Relaxed structures from a DFT study of Au on Mg's site in MgO (Fm-3m)

They can include metastable forms and reference structures, such as a clean host or a free molecule. Learned potentials proposed many of the starting structures, and made any amorphous part.

A periodic cell (AuMg79O80, charge -1), relaxed in DD-r2SCAN (33.3% exact exchange):
160
Lattice="4.1658 8.3316 -8.3316 8.3316 8.3316 4.1658 8.3316 -8.3316 4.1658" pbc="T T T"
Mg 4.169 6.247 -6.253
O 8.328 4.187 -6.221
O 6.248 6.249 -6.248
Mg 8.327 6.251 -6.244
Mg 6.243 8.335 -6.248
O 8.33 8.333 -6.242
Mg 8.33 10.415 -6.244
O 8.326 2.083 -4.152
Mg 10.414 2.083 -4.165
O 2.087 4.162 -4.165
Mg 4.167 4.16 -4.176
O 6.248 4.162 -4.161
Mg 8.331 4.177 -4.157
O 10.414 4.169 -4.165
O 4.166 6.221 -4.187
Mg 6.243 6.248 -4.16
Mg 10.414 6.249 -4.165
O 8.331 6.253 -4.161
O 6.246 8.333 -4.162
Mg 8.331 8.336 -4.157
O 10.414 8.328 -4.165
O 8.357 10.415 -4.182
Mg 10.414 10.415 -4.165
O 10.414 12.501 -4.165
O 12.471 10.415 -4.149
Mg 12.501 2.083 -2.151
Mg 6.258 0.006 -2.081
O 8.337 0.001 -2.081
Mg 10.423 0.004 -2.082
O 12.499 -0.021 -2.11
O 2.085 2.083 -2.078
Mg 4.165 2.083 -2.082
O 6.245 2.083 -2.087
Mg 8.335 2.083 -2.082
O 10.398 2.083 -2.108
O 14.603 2.083 -2.108
O 4.165 4.147 -2.082
Mg 6.258 4.16 -2.081
O 8.337 4.165 -2.081
Mg 10.423 4.162 -2.082
O 12.499 4.187 -2.11
Mg 14.575 4.162 -2.082
O 16.661 4.165 -2.076
O 6.269 6.221 -2.081
Mg 8.335 6.247 -2.078
O 10.418 6.244 -2.082
O 14.58 6.249 -2.082
Mg 16.659 6.247 -2.078
Mg 12.501 6.251 -2.087
O 8.358 8.311 -2.08
Mg 10.422 8.321 -2.083
O 12.498 8.333 -2.089
Mg 14.585 8.335 -2.082
O 16.66 8.311 -2.055
Mg 8.399 10.415 -2.078
O 10.427 10.415 -2.077
Mg 12.497 10.415 -2.086
O 14.556 10.415 -2.057
Mg 10.422 12.508 -2.083
O 12.498 12.496 -2.089
Mg 14.585 12.494 -2.082
Mg 16.658 10.415 -2.014
O 12.498 2.083 -0.231
Mg 6.243 -2.082 -0.004
O 8.331 -2.083 0.001
Mg 10.419 -2.084 0.005
O 2.083 0.004 -0.004
Mg 4.164 0.006 0.011
O 6.244 0.004 0
Mg 8.331 0.004 0.006
O 10.417 0.001 0.002
Mg 12.498 0.005 0.008
Mg 2.09 2.083 -0.004
O 4.17 2.083 -0.002
Mg 6.243 2.083 -0.007
O 8.306 2.083 -0.023
Mg 10.422 2.083 0.007
Mg 14.573 2.083 0.009
Mg 4.164 4.16 0.011
O 6.244 4.162 0
Mg 8.331 4.162 0.006
O 10.417 4.165 0.002
Mg 12.498 4.161 0.008
O 14.578 4.165 0.003
Mg 16.662 4.162 0.009
Mg 6.243 6.248 -0.004
O 8.331 6.249 0.001
Mg 10.419 6.25 0.005
Mg 14.575 6.25 0.006
O 16.663 6.244 0.004
Mg 18.745 6.249 0.001
O 12.498 6.277 -0.021
Mg 8.331 8.335 -0.004
O 10.418 8.335 0.001
Mg 12.498 8.337 -0.01
O 14.579 8.335 0.005
Mg 16.663 8.321 0.008
O 18.745 8.328 0.001
Mg 10.418 10.415 0.009
O 12.492 10.415 0.003
Mg 14.572 10.415 0.005
Mg 6.239 -4.17 2.083
O 8.325 -4.167 2.082
Mg 10.404 -4.171 2.082
Mg 12.497 -2.154 2.083
O 6.244 -2.088 2.083
Mg 8.326 -2.085 2.08
O 10.392 -2.111 2.082
O 12.497 -0.234 2.083
Mg 6.24 -0.011 2.084
O 8.304 -0.021 2.081
Mg 10.421 0.005 2.082
Mg 14.573 0.005 2.084
O 6.235 2.083 2.078
Mg 8.262 2.083 2.079
O 10.182 2.083 2.082
Au 12.497 2.083 2.083
O 14.812 2.083 2.085
Mg 6.24 4.177 2.084
O 8.304 4.187 2.081
Mg 10.421 4.16 2.082
Mg 14.573 4.16 2.084
O 16.69 4.187 2.086
O 12.497 4.4 2.083
O 6.244 6.254 2.083
Mg 8.326 6.251 2.08
O 10.392 6.277 2.082
Mg 12.497 6.32 2.083
O 14.601 6.277 2.084
Mg 16.667 6.251 2.087
O 18.749 6.254 2.083
O 8.325 8.333 2.082
Mg 10.404 8.337 2.082
O 12.497 8.35 2.083
O 8.336 -6.249 4.153
Mg 8.331 -4.155 4.158
O 10.414 -4.169 4.162
O 8.331 -2.078 4.162
Mg 10.418 -2.084 4.161
O 12.496 -2.111 4.188
Mg 8.331 0.004 4.158
O 10.416 0.001 4.163
Mg 12.496 0.005 4.159
O 14.577 0.001 4.165
Mg 10.42 2.083 4.158
Mg 14.571 2.083 4.16
O 16.688 2.083 4.19
Mg 8.331 4.162 4.158
O 10.416 4.165 4.163
Mg 12.496 4.16 4.159
O 14.577 4.165 4.165
Mg 16.663 4.162 4.161
O 8.331 6.244 4.162
Mg 10.418 6.25 4.161
O 12.496 6.277 4.188
Mg 8.331 8.321 4.158
O 12.495 2.083 4.398
Mg 14.571 0.004 6.249
Mg 16.659 2.083 6.249
O 14.596 2.083 6.275

A periodic cell (AuMg79O80, charge +1, net moment 2 μB), relaxed in r2SCAN:
160
Lattice="4.2038 8.4076 -8.4076 8.4076 8.4076 4.2038 8.4076 -8.4076 4.2038" pbc="T T T"
O 8.406 4.204 -6.305
Mg 4.202 6.271 -6.271
O 6.295 6.314 -6.314
Mg 6.337 8.408 -6.271
Au 12.61 0 -4.203
O 8.4 2.103 -4.204
Mg 10.475 2.136 -4.203
O 12.61 2.183 -4.203
Mg 4.201 4.197 -4.195
O 6.301 4.206 -4.204
Mg 8.399 4.21 -4.204
O 10.507 4.211 -4.204
Mg 12.61 4.26 -4.203
O 4.201 6.305 -4.196
Mg 6.305 6.303 -4.196
O 8.403 6.307 -4.206
Mg 10.504 6.313 -4.204
O 12.61 6.315 -4.203
O 6.303 8.408 -4.198
Mg 8.412 8.408 -4.199
O 10.508 8.408 -4.203
Mg 12.61 8.408 -4.203
O 8.403 10.508 -4.206
Mg 10.504 10.503 -4.204
O 12.61 10.5 -4.203
O 10.507 12.604 -4.204
Mg 12.61 12.555 -4.203
O 12.61 14.632 -4.203
Mg 6.304 0 -2.101
O 8.401 0 -2.103
Mg 10.475 0 -2.068
O 2.092 2.094 -2.091
Mg 4.209 2.104 -2.101
O 6.304 2.103 -2.101
Mg 8.4 2.104 -2.101
O 10.517 2.094 -2.11
Mg 12.61 2.136 -2.067
O 14.703 2.094 -2.11
O 4.201 4.201 -2.098
Mg 6.304 4.204 -2.101
O 8.408 4.201 -2.104
Mg 10.506 4.211 -2.1
O 12.609 4.211 -2.1
Mg 14.713 4.211 -2.099
O 16.814 4.204 -2.101
O 6.304 6.305 -2.101
Mg 8.406 6.301 -2.108
O 10.507 6.307 -2.103
Mg 12.609 6.313 -2.097
O 14.71 6.307 -2.1
Mg 16.807 6.304 -2.103
O 8.407 8.408 -2.109
Mg 10.513 8.408 -2.108
O 12.61 8.408 -2.1
Mg 14.706 8.408 -2.106
O 16.809 8.408 -2.101
Mg 8.406 10.514 -2.108
O 10.507 10.508 -2.103
Mg 12.609 10.503 -2.097
O 14.71 10.508 -2.1
Mg 16.807 10.512 -2.103
Mg 10.506 12.604 -2.1
O 12.609 12.604 -2.1
Mg 14.713 12.604 -2.099
O 12.61 0 -2.021
Mg 8.408 8.408 -0.053
O 10.508 -4.204 0.001
Mg 6.311 -2.107 0.001
O 8.41 -2.101 -0.003
Mg 10.506 -2.104 0.008
O 2.181 0 0.002
Mg 4.257 0 0.003
O 6.313 0 0.001
Mg 8.402 0 0.006
O 10.508 0 0.006
Mg 2.134 2.136 0.002
O 4.209 2.103 0.002
Mg 6.311 2.107 0.001
O 8.41 2.101 -0.003
Mg 10.506 2.104 0.008
O 12.609 2.103 0.008
Mg 14.712 2.104 0.007
Mg 4.21 4.21 0.002
O 6.308 4.206 0.003
Mg 8.408 4.197 -0.006
O 10.508 4.204 0.001
Mg 12.609 4.21 0.008
O 14.709 4.202 -0.001
Mg 16.806 4.197 0
Mg 6.304 6.303 -0.005
O 8.407 6.305 -0.006
Mg 10.51 6.304 -0.006
O 12.607 6.307 0.005
Mg 14.705 6.301 0.001
O 16.807 6.305 0
Mg 18.882 6.271 0
O 10.508 8.408 -0.005
Mg 12.614 8.408 -0.004
O 14.704 8.408 0
Mg 16.76 8.408 -0.001
O 18.836 8.408 0
Mg 10.51 10.512 -0.006
O 12.607 10.508 0.005
Mg 14.705 10.514 0.001
Mg 12.608 0 0.055
O 8.407 8.408 2.023
Mg 6.304 -4.196 2.101
O 8.407 -4.197 2.102
Mg 10.51 -4.196 2.102
Mg 4.209 -2.104 2.105
O 6.306 -2.1 2.102
Mg 8.407 -2.095 2.099
O 10.509 -2.1 2.105
Mg 12.61 -2.107 2.11
O 4.208 0 2.103
Mg 6.311 0 2.108
O 8.407 0 2.102
Mg 10.503 0 2.109
O 12.61 0 2.111
Mg 14.712 0 2.103
Mg 4.209 2.104 2.105
O 6.306 2.101 2.102
Mg 8.407 2.095 2.099
O 10.509 2.101 2.105
Mg 12.61 2.107 2.11
O 14.712 2.103 2.103
Mg 6.304 4.196 2.101
O 8.407 4.197 2.102
Mg 10.51 4.196 2.102
O 12.609 4.206 2.106
Mg 14.712 4.204 2.103
O 16.816 4.206 2.099
O 6.314 6.314 2.112
Mg 8.407 6.271 2.069
O 10.499 6.314 2.112
Mg 12.617 6.303 2.103
O 14.712 6.305 2.103
Mg 16.808 6.303 2.103
O 18.925 6.314 2.093
Mg 10.542 8.408 2.07
O 12.615 8.408 2.105
O 10.509 -4.197 4.206
Mg 10.512 -2.095 4.206
O 12.614 -2.101 4.208
O 10.509 0 4.205
Mg 12.605 0 4.201
O 14.714 0 4.2
Mg 10.512 2.095 4.206
O 12.614 2.101 4.208
Mg 14.712 2.104 4.198
O 16.815 2.103 4.198
O 10.509 4.197 4.206
Mg 12.618 4.197 4.206
O 14.715 4.202 4.206
Mg 16.815 4.21 4.197
Mg 10.542 6.271 4.205
O 12.617 6.305 4.206
Mg 14.679 0 6.273
O 14.722 2.094 6.316
Mg 16.814 2.136 6.273

A periodic cell (AuMg79O80, net moment 1 μB), relaxed in r2SCAN:
160
Lattice="4.2038 8.4076 -8.4076 8.4076 8.4076 4.2038 8.4076 -8.4076 4.2038" pbc="T T T"
O 8.404 4.228 -6.265
Mg 4.205 6.301 -6.313
O 6.304 6.306 -6.304
Mg 8.404 6.31 -6.296
Mg 6.304 8.408 -6.319
O 8.407 8.408 -6.304
O 8.398 2.102 -4.181
Mg 10.508 2.102 -4.203
O 2.101 4.204 -4.202
Mg 4.201 4.203 -4.205
O 6.3 4.208 -4.192
Mg 8.404 4.219 -4.189
O 10.508 4.213 -4.203
O 4.202 6.304 -4.21
Mg 6.3 6.309 -4.202
O 8.403 6.319 -4.194
Mg 10.508 6.312 -4.203
O 6.297 8.416 -4.202
Mg 8.406 8.414 -4.202
O 10.508 8.411 -4.203
O 8.41 10.51 -4.208
Mg 10.508 10.51 -4.203
O 12.606 10.51 -4.197
O 10.508 12.608 -4.203
Mg 12.615 2.102 -2.197
Mg 6.307 0 -2.098
O 8.407 -0.005 -2.098
Mg 10.512 -0.001 -2.113
O 12.613 -0.024 -2.14
O 2.103 2.102 -2.102
Mg 4.203 2.102 -2.101
O 6.303 2.102 -2.099
Mg 8.405 2.102 -2.104
O 10.489 2.102 -2.136
O 14.738 2.102 -2.14
O 4.203 4.201 -2.101
Mg 6.307 4.204 -2.098
O 8.407 4.209 -2.098
Mg 10.512 4.205 -2.113
O 12.613 4.228 -2.14
Mg 14.712 4.204 -2.115
O 16.814 4.204 -2.1
O 6.308 6.303 -2.098
Mg 8.41 6.307 -2.097
O 10.509 6.308 -2.101
Mg 12.612 6.31 -2.109
O 14.712 6.306 -2.101
Mg 16.812 6.301 -2.092
Mg 6.319 8.394 -2.099
O 8.413 8.406 -2.097
Mg 10.512 8.404 -2.1
O 12.61 8.408 -2.101
Mg 14.712 8.408 -2.086
O 16.811 8.383 -2.061
Mg 8.444 10.51 -2.097
O 10.512 10.51 -2.097
Mg 12.607 10.51 -2.093
O 14.686 10.51 -2.061
Mg 10.512 12.615 -2.1
O 12.61 12.612 -2.101
Mg 14.712 12.611 -2.086
Mg 16.809 10.51 -2.004
O 12.612 2.102 -0.263
Mg 6.301 -2.102 0.004
O 8.406 -2.102 0.001
Mg 10.512 -2.101 -0.001
O 2.105 -0.004 -0.009
Mg 4.204 0.001 0.003
O 6.304 0 0.001
Mg 8.406 0.003 -0.002
O 10.516 0.007 0
Mg 12.611 0.014 -0.043
Mg 2.114 2.102 -0.013
O 4.21 2.102 -0.007
Mg 6.303 2.102 -0.005
O 8.403 2.102 -0.008
Mg 10.523 2.102 -0.043
Mg 14.699 2.102 -0.042
Mg 4.204 4.204 0.003
O 6.304 4.204 0.001
Mg 8.406 4.201 -0.002
O 10.516 4.197 0
Mg 12.611 4.19 -0.043
O 14.705 4.195 0.002
Mg 16.813 4.198 0.002
Mg 6.301 6.306 0.004
O 8.406 6.306 0.001
Mg 10.512 6.305 -0.001
O 12.61 6.308 -0.006
Mg 14.707 6.302 0.002
O 16.811 6.293 0.01
Mg 18.916 6.299 0.001
Mg 8.406 8.41 0.004
O 10.509 8.408 0.002
Mg 12.609 8.408 -0.001
O 14.708 8.403 0.012
Mg 16.811 8.393 0.015
O 18.916 8.399 0.001
Mg 10.51 10.51 0.008
O 12.603 10.51 0.009
Mg 14.699 10.51 0.016
Mg 6.301 -4.202 2.116
O 8.405 -4.199 2.1
Mg 10.505 -4.204 2.101
O 6.304 -2.1 2.103
Mg 8.403 -2.1 2.1
O 10.505 -2.105 2.1
Mg 12.61 -2.138 2.103
O 12.61 -0.101 2.103
Mg 6.301 -0.004 2.102
O 8.4 -0.001 2.1
Mg 10.494 -0.013 2.102
Mg 4.205 2.102 2.096
O 6.3 2.102 2.1
Mg 8.369 2.102 2.1
O 10.404 2.102 2.101
Au 12.61 2.102 2.103
O 14.816 2.102 2.105
Mg 6.301 4.208 2.102
O 8.4 4.205 2.1
Mg 10.494 4.217 2.102
Mg 14.727 4.217 2.105
O 16.82 4.205 2.107
O 12.61 4.305 2.103
O 6.304 6.304 2.103
Mg 8.403 6.305 2.1
O 10.505 6.309 2.1
Mg 12.61 6.342 2.103
O 14.715 6.309 2.106
Mg 16.817 6.305 2.107
O 18.916 6.304 2.103
O 8.405 8.403 2.1
Mg 10.505 8.408 2.101
O 12.61 8.411 2.103
O 8.415 -6.306 4.184
Mg 8.409 -4.189 4.191
O 10.513 -4.199 4.194
O 8.409 -2.089 4.196
Mg 10.513 -2.098 4.204
O 12.61 -2.104 4.212
Mg 8.407 0.006 4.205
O 10.516 0.009 4.205
Mg 12.609 0.014 4.249
O 14.705 0.007 4.206
Mg 10.521 2.102 4.248
Mg 14.697 2.102 4.249
O 16.817 2.102 4.214
Mg 8.407 4.198 4.205
O 10.516 4.195 4.205
Mg 12.609 4.19 4.249
O 14.705 4.197 4.206
Mg 16.814 4.202 4.208
O 8.409 6.293 4.196
Mg 10.513 6.302 4.204
O 12.61 6.308 4.212
Mg 8.409 8.393 4.191
O 12.609 2.102 4.47
Mg 14.708 -0.001 6.319
O 14.731 2.102 6.343
Mg 16.816 2.102 6.31

A periodic cell (AuMg79O80, charge -1), relaxed in r2SCAN:
160
Lattice="4.2038 8.4076 -8.4076 8.4076 8.4076 4.2038 8.4076 -8.4076 4.2038" pbc="T T T"
O 8.404 4.225 -6.278
Mg 4.207 6.304 -6.309
O 6.305 6.306 -6.305
Mg 8.403 6.307 -6.301
Mg 6.3 8.411 -6.305
O 8.405 8.409 -6.299
Mg 8.406 10.51 -6.301
O 8.401 2.102 -4.19
Mg 10.509 2.102 -4.203
O 2.106 4.2 -4.203
Mg 4.205 4.198 -4.214
O 6.305 4.2 -4.199
Mg 8.407 4.215 -4.195
O 10.509 4.207 -4.203
O 4.204 6.277 -4.225
Mg 6.3 6.305 -4.198
O 8.407 6.311 -4.199
Mg 10.509 6.306 -4.203
O 6.303 8.409 -4.2
Mg 8.407 8.412 -4.194
O 10.509 8.404 -4.203
O 8.433 10.51 -4.219
Mg 10.509 10.51 -4.203
O 12.585 10.51 -4.187
O 10.509 12.615 -4.203
Mg 12.615 2.102 -2.173
Mg 6.316 0.006 -2.1
O 8.414 0.001 -2.1
Mg 10.518 0.004 -2.101
O 12.614 -0.021 -2.129
O 2.104 2.102 -2.097
Mg 4.203 2.102 -2.101
O 6.302 2.102 -2.106
Mg 8.412 2.102 -2.1
O 10.493 2.102 -2.127
O 14.736 2.102 -2.127
O 4.203 4.185 -2.101
Mg 6.316 4.198 -2.1
O 8.414 4.203 -2.1
Mg 10.518 4.2 -2.101
O 12.614 4.225 -2.129
Mg 14.707 4.2 -2.101
O 16.813 4.203 -2.095
O 6.326 6.277 -2.1
Mg 8.411 6.304 -2.097
O 10.513 6.301 -2.101
Mg 12.615 6.307 -2.105
O 14.713 6.306 -2.101
Mg 16.81 6.304 -2.097
O 8.435 8.387 -2.099
Mg 10.517 8.396 -2.102
O 12.612 8.409 -2.108
Mg 14.718 8.411 -2.102
O 16.812 8.387 -2.074
Mg 8.479 10.51 -2.097
O 10.523 10.51 -2.096
Mg 12.612 10.51 -2.106
O 14.689 10.51 -2.076
Mg 10.517 12.623 -2.102
O 12.612 12.61 -2.108
Mg 14.718 12.608 -2.102
Mg 16.81 10.51 -2.03
O 12.612 2.102 -0.237
Mg 6.299 -2.101 -0.004
O 8.407 -2.102 0.001
Mg 10.514 -2.103 0.005
O 2.101 0.004 -0.004
Mg 4.202 0.006 0.011
O 6.301 0.004 0
Mg 8.407 0.004 0.006
O 10.512 0.001 0.003
Mg 12.612 0.008 0.01
Mg 2.11 2.102 -0.004
O 4.208 2.102 -0.002
Mg 6.3 2.102 -0.008
O 8.381 2.102 -0.023
Mg 10.52 2.102 0.009
Mg 14.704 2.102 0.012
Mg 4.202 4.198 0.011
O 6.301 4.2 0
Mg 8.407 4.2 0.006
O 10.512 4.203 0.003
Mg 12.612 4.196 0.01
O 14.711 4.203 0.004
Mg 16.814 4.2 0.01
Mg 6.299 6.305 -0.004
O 8.407 6.306 0.001
Mg 10.514 6.307 0.005
O 12.612 6.334 -0.021
Mg 14.708 6.307 0.006
O 16.814 6.301 0.004
Mg 18.916 6.306 0.001
Mg 8.407 8.411 -0.005
O 10.513 8.411 0.001
Mg 12.612 8.414 -0.01
O 14.712 8.412 0.005
Mg 16.815 8.396 0.009
O 18.916 8.404 0.001
Mg 10.514 10.51 0.009
O 12.606 10.51 0.003
Mg 14.704 10.51 0.005
Mg 6.296 -4.208 2.102
O 8.4 -4.205 2.101
Mg 10.498 -4.21 2.101
Mg 12.611 -2.177 2.102
O 6.301 -2.107 2.102
Mg 8.403 -2.103 2.098
O 10.488 -2.13 2.101
O 12.611 -0.241 2.102
Mg 6.297 -0.011 2.103
O 8.379 -0.021 2.1
Mg 10.518 0.008 2.101
Mg 14.703 0.008 2.103
O 6.291 2.102 2.097
Mg 8.335 2.102 2.098
O 10.27 2.102 2.101
Au 12.611 2.102 2.102
O 14.951 2.102 2.104
Mg 6.297 4.215 2.103
O 8.379 4.225 2.1
Mg 10.518 4.196 2.101
Mg 14.703 4.196 2.103
O 16.842 4.225 2.105
O 12.611 4.445 2.102
O 6.301 6.311 2.102
Mg 8.403 6.307 2.098
O 10.488 6.334 2.101
O 14.734 6.334 2.104
Mg 16.819 6.307 2.107
O 18.92 6.311 2.103
Mg 12.611 6.38 2.102
O 8.4 8.409 2.101
Mg 10.498 8.414 2.101
O 12.611 8.427 2.102
O 8.412 -6.306 4.191
Mg 8.407 -4.192 4.196
O 10.509 -4.208 4.2
O 8.407 -2.097 4.2
Mg 10.514 -2.103 4.199
O 12.61 -2.13 4.226
Mg 8.407 0.004 4.195
O 10.511 0.001 4.201
Mg 12.61 0.008 4.195
O 14.709 0.001 4.202
Mg 10.518 2.102 4.193
Mg 14.702 2.102 4.195
O 16.84 2.102 4.228
Mg 8.407 4.2 4.195
O 10.511 4.203 4.201
Mg 12.61 4.196 4.195
O 14.709 4.203 4.202
Mg 16.814 4.2 4.199
O 8.407 6.301 4.2
Mg 10.514 6.307 4.199
O 12.61 6.334 4.226
Mg 8.407 8.396 4.196
O 12.609 2.102 4.442
Mg 14.704 0.004 6.306
O 14.729 2.102 6.332
Mg 16.81 2.102 6.305
